Relaxed point defects in BeTe (F-43m)

Each is one defect in a periodic cell, named by the atoms that it adds and removes. Nearby atoms may have rearranged, and its site needn't be the most stable one. Unless it was free, the lattice is the bulk crystal's, which may come from another functional.

Be in place of one Te atom (Be28Te26, charge +1, atomic moments summing to 0.5 μB), relaxed in r2SCAN:
54
Lattice="-8.4887 0 8.4887 0 8.4887 8.4887 -8.4887 8.4887 0" pbc="T T T"
Be -2.847 5.656 2.842
Be -5.615 8.499 2.898
Be -0.168 2.961 2.983
Te -4.253 4.24 4.247
Te -7.081 7.084 4.239
Te -9.911 9.854 4.235
Be -2.835 2.843 5.656
Be -5.656 5.657 5.653
Be -0.025 5.659 5.667
Be -8.479 8.468 5.679
Be -2.838 8.48 5.656
Be -5.665 11.3 5.681
Te -7.108 4.235 7.069
Te -9.913 7.074 7.079
Te -4.255 7.072 7.069
Te -12.745 9.861 7.07
Te -7.082 9.894 7.079
Te -9.916 12.732 7.075
Be -5.478 3.006 8.29
Be -8.491 5.666 8.496
Be -2.837 5.662 8.468
Be -11.308 8.475 8.514
Be -5.666 8.478 8.49
Be -8.489 11.312 8.488
Be -2.864 11.299 8.482
Be -5.676 14.144 8.495
Te -9.912 4.23 9.878
Te -12.758 7.092 9.905
Te -7.084 7.075 9.9
Te -9.898 9.904 9.9
Te -4.263 9.9 9.907
Te -12.744 12.723 9.924
Te -7.088 12.738 9.905
Te -9.903 15.572 9.902
Be -15.618 9.351 9.961
Be -5.679 5.668 11.309
Be -8.495 8.479 11.319
Be -2.863 8.464 11.295
Be -11.308 11.292 11.323
Be -5.672 11.316 11.311
Be -8.492 14.144 11.317
Te -9.912 7.067 12.729
Te -12.734 9.916 12.747
Te -7.082 9.907 12.722
Te -15.552 12.721 12.725
Te -9.915 12.74 12.726
Te -12.749 15.559 12.731
Be -5.696 8.47 14.126
Be -8.508 11.299 14.122
Be -11.328 14.141 14.148
Te -9.932 9.922 15.544
Te -12.747 12.743 15.563
Te -15.579 15.583 15.582
Be -8.565 8.518 16.925
